Relaxed point defects in Al7Te8Sb2 (C2)

Each is one defect in a periodic cell, named by the atoms that it adds and removes. Nearby atoms may have rearranged, and its site needn't be the most stable one. Unless it was free, the lattice is the bulk crystal's, which may come from another functional.

Te in place of one Sb atom (Al28Sb7Te33, charge +1), loosely relaxed in r2SCAN+rVV10:
68
Lattice="14.5217 0 0.0135 -7.1973 -7.3422 10.3636 7.1973 -7.3422 -10.3636" pbc="T T T"
Al 8.272 -7.578 -9.67
Al 12.479 -7.708 -9.501
Al 18.169 -8.713 -7.793
Te 8.091 -5.632 -7.818
Al 10.54 -4.997 -7.047
Te 12.021 -7.175 -6.901
Sb 15.768 -8.941 -6.715
Al 10.355 -9.168 -6.192
Te 5.482 -7.959 -5.998
Te 14.477 -4.694 -5.189
Sb 16.738 -10.964 -4.896
Te 8.932 -7.955 -4.297
Al 4.033 -9.183 -4.125
Sb 13.197 -8.968 -3.666
Al 7.856 -10.263 -3.479
Al 15.11 -2.9 -3.462
Te 2.372 -7.189 -3.388
Al 3.881 -4.988 -3.38
Al 10.815 -8.725 -2.552
Te 6.357 -5.636 -2.566
Te 5.644 -9.855 -2.086
Te 12.873 -2.517 -2.072
Te 9.658 -10.963 -1.647
Al 13.84 -10.574 -1.641
Te 2.363 -3.634 -1.634
Al 6.556 -3.182 -1.605
Te 1.873 -10.413 -0.846
Al 2.078 -7.773 -0.808
Al 6.296 -7.61 -0.785
Te 9.102 -3.024 -0.792
Te 10.681 -6.837 -0.679
Te 3.269 -14.194 -0.646
Te 7.246 -13.627 0.009
Al 8.452 -7.579 0.628
Te 4.142 -6.841 0.594
Te 11.222 -14.206 0.678
Te 12.646 -10.411 0.781
Te 0.358 -6.621 0.803
Te 5.377 -3.007 0.814
Al 12.538 -7.777 0.961
Al 0.663 -10.535 1.539
Al 7.917 -3.206 1.625
Te 4.844 -10.94 1.652
Te 12.105 -3.63 1.684
Te 8.882 -9.815 2.066
Te 1.594 -2.451 2.101
Al 3.777 -8.637 2.479
Te 8.167 -5.689 2.473
Sb 1.29 -8.726 3.419
Al 10.574 -4.982 3.416
Al 6.68 -10.226 3.465
Te 12.034 -7.205 3.512
Al -0.619 -2.894 3.494
Al 10.387 -9.186 4.186
Te 5.581 -7.936 4.328
Sb -2.32 -10.975 4.921
Sb 4.969 -3.642 4.899
Te 0.05 -4.722 5.164
Te 2.398 -10.817 5.31
Te 8.973 -7.948 6.071
Al 4.178 -9.075 6.247
Sb -1.305 -8.936 6.721
Te 2.451 -7.196 6.949
Al 3.955 -4.984 6.966
Al -3.693 -8.715 7.835
Te 6.387 -5.704 7.833
Al 2.009 -7.729 9.543
Al 6.208 -7.6 9.697

Te in place of one Sb atom (Al28Sb7Te33, charge -1), relaxed in r2SCAN+rVV10:
68
Lattice="14.5217 0 0.0135 -7.1973 -7.3422 10.3636 7.1973 -7.3422 -10.3636" pbc="T T T"
Al 8.271 -7.539 -9.587
Al 12.455 -7.708 -9.545
Al 18.174 -8.715 -7.826
Te 8.171 -5.64 -7.711
Te 12.06 -7.223 -6.956
Al 10.601 -5.008 -6.844
Sb 15.778 -8.935 -6.729
Al 10.375 -9.197 -6.202
Te 5.518 -7.972 -6.059
Te 14.509 -4.65 -5.182
Sb 16.759 -10.959 -4.928
Te 10.065 -4.1 -4.483
Te 8.922 -7.982 -4.349
Al 4.079 -9.195 -4.179
Sb 13.125 -8.912 -3.632
Al 7.872 -10.254 -3.479
Te 2.455 -7.18 -3.508
Al 15.14 -2.853 -3.469
Al 3.932 -4.967 -3.423
Al 10.755 -8.605 -2.452
Te 6.36 -5.66 -2.541
Te 5.631 -9.842 -2.1
Te 12.977 -2.401 -2.012
Te 9.669 -10.969 -1.665
Te 2.412 -3.611 -1.674
Al 13.811 -10.451 -1.578
Al 6.58 -3.194 -1.629
Al 1.94 -7.687 -0.94
Te 1.859 -10.355 -0.848
Te 9.115 -3.017 -0.778
Te 3.227 -14.188 -0.658
Al 6.142 -7.594 -0.708
Te 10.503 -6.812 -0.623
Te 14.254 -6.43 -0.526
Te 7.166 -13.629 -0.157
Al 8.359 -7.562 0.589
Te 3.932 -6.806 0.588
Te 11.179 -14.166 0.678
Te 12.663 -10.286 0.824
Te 5.38 -3.007 0.78
Al -0.761 -7.885 1.536
Al 0.664 -10.596 1.575
Te 12.106 -3.628 1.642
Al 7.908 -3.207 1.622
Te 4.73 -10.912 1.726
Te 8.821 -9.787 2.066
Te 1.609 -2.482 2.072
Al 3.546 -8.607 2.488
Te 8.101 -5.682 2.483
Al 10.534 -4.969 3.342
Sb 1.066 -8.719 3.354
Al 6.633 -10.193 3.469
Te 12.03 -7.126 3.514
Al -0.608 -2.92 3.461
Al 10.427 -9.158 4.109
Te 5.433 -7.965 4.338
Sb -2.271 -10.932 4.896
Sb 4.988 -3.64 4.925
Te 0.015 -4.721 5.182
Te 9.006 -7.922 6.012
Al 4.17 -9.246 6.286
Sb -1.266 -8.913 6.72
Te 2.492 -7.267 6.924
Al 3.965 -5.009 6.965
Al -3.673 -8.689 7.799
Te 6.407 -5.612 7.889
Al 1.992 -7.719 9.509
Al 6.23 -7.492 9.75

Sb in place of one Te atom (Al56Sb17Te63, charge -1), relaxed in r2SCAN+rVV10:
136
Lattice="-14.4581 0 10.3569 -14.5854 0 -10.3838 0.0636 -14.6845 10.3703" pbc="T T T"
Al -15.181 -2.887 -6.911
Al -11.409 -1.826 -6.232
Te -16.269 -0.603 -6.046
Te -14.558 -4.69 -5.193
Te -12.845 -0.598 -4.347
Al -17.694 -1.832 -4.164
Sb -8.596 -1.608 -3.664
Al -13.916 -2.885 -3.483
Te -12.096 -7.195 -3.416
Al -10.616 -4.989 -3.383
Al -10.987 -1.354 -2.571
Te -16.137 -2.485 -2.09
Te -12.12 -3.602 -1.651
Al -15.183 -10.523 -1.622
Al -22.461 -3.187 -1.636
Al -7.942 -3.2 -1.627
Al -19.815 -0.371 -0.856
Te -12.66 -10.351 -0.782
Al -12.527 -7.71 -0.822
Te -19.921 -3.012 -0.806
Te -5.404 -3.006 -0.791
Al -5.281 -0.366 -0.838
Te -18.492 -6.838 -0.678
Al -15.617 -0.252 -0.694
Te -14.522 -6.287 -0.015
Al -20.687 -7.585 0.651
Te -10.552 -6.824 0.696
Al -27.947 -0.227 0.672
Al -13.425 -0.248 0.663
Te -16.382 -10.346 0.778
Al -16.484 -7.713 0.833
Te -23.649 -2.975 0.765
Te -9.131 -3.007 0.785
Al -9.227 -0.368 0.836
Al -23.755 -0.32 0.854
Sb -9.645 -11.009 1.477
Al -13.835 -10.544 1.642
Te -16.929 -3.606 1.643
Al -21.121 -3.179 1.602
Al -6.593 -3.201 1.62
Te -2.406 -3.611 1.657
Te -20.164 -9.814 2.059
Te -27.424 -2.48 2.052
Te -12.907 -2.477 2.072
Te -13.604 -13.018 2.529
Al -10.745 -8.825 2.497
Te -20.874 -5.657 2.484
Te -6.346 -5.672 2.504
Al -18.063 -1.353 2.547
Al -3.539 -1.36 2.56
Al -11.11 -12.227 3.308
Te -9.719 -14.532 3.433
Al -7.957 -10.324 3.382
Al -22.385 -10.221 3.45
Te -16.957 -7.19 3.413
Te -2.432 -7.194 3.424
Al -18.437 -4.983 3.376
Al -3.914 -4.989 3.39
Al -15.126 -2.885 3.465
Sb -13.159 -8.921 3.638
Sb -20.457 -1.589 3.639
Sb -5.934 -1.602 3.649
Al -18.613 -9.169 4.137
Al -4.104 -9.171 4.151
Al -11.353 -1.833 4.15
Te -8.931 -7.978 4.325
Te -23.47 -7.933 4.304
Te -16.206 -0.597 4.326
Sb -16.814 -10.973 4.905
Sb -24.087 -3.645 4.904
Sb -9.551 -3.635 4.91
Te -21.744 -12.023 5.163
Te -7.169 -12.037 5.171
Te -14.482 -4.689 5.172
Sb -12.185 -10.991 5.432
Sb -19.431 -3.626 5.435
Sb -4.91 -3.633 5.452
Te -20.037 -7.935 6.018
Te -5.517 -7.933 6.038
Te -12.779 -0.602 6.032
Al -24.889 -9.159 6.198
Al -10.374 -9.195 6.173
Al -17.629 -1.828 6.213
Sb -15.789 -8.938 6.7
Sb -1.268 -8.942 6.724
Sb -8.538 -1.598 6.711
Te -19.287 -14.54 6.933
Al -21.132 -10.216 6.885
Al -6.6 -10.232 6.873
Te -12.022 -7.203 6.936
Al -13.856 -2.891 6.894
Te -4.763 -14.537 6.954
Al -17.825 -12.317 6.967
Al -3.301 -12.31 6.986
Al -10.556 -4.994 6.966
Al -18.181 -8.692 7.803
Al -3.661 -8.688 7.809
Al -10.924 -1.35 7.824
Te -15.389 -13.005 7.853
Te -22.645 -5.679 7.864
Te -8.123 -5.66 7.859
Te -23.351 -9.82 8.266
Te -8.818 -9.826 8.274
Te -16.075 -2.482 8.285
Te -19.325 -10.941 8.704
Te -4.796 -10.934 8.722
Al -15.128 -10.529 8.733
Te -12.05 -3.612 8.709
Al -12.481 -7.707 9.508
Te -12.592 -10.35 9.562
Te -25.7 -14.178 9.682
Te -11.172 -14.185 9.694
Al -22.845 -7.604 9.712
Al -8.287 -7.606 9.668
Te -18.451 -6.845 9.695
Al -15.54 -0.248 9.682
Te -21.697 -13.614 10.364
Te -7.185 -13.627 10.383
Te -14.455 -6.296 10.369
Te -17.734 -14.193 11.028
Te -3.209 -14.193 11.047
Al -20.636 -7.629 11.047
Te -10.469 -6.849 11.023
Te -16.326 -10.352 11.139
Al -16.44 -7.711 11.2
Te -9.602 -10.949 12.01
Al -13.789 -10.526 11.968
Te -20.093 -9.826 12.457
Te -13.542 -13.001 12.859
Al -10.738 -8.695 12.911
Te -9.637 -14.536 13.784
Al -11.106 -12.317 13.753
Sb -13.13 -8.936 14.005
Sb -16.754 -10.966 15.281
Sb -12.103 -10.962 15.81
Te -15.326 -12.999 18.23
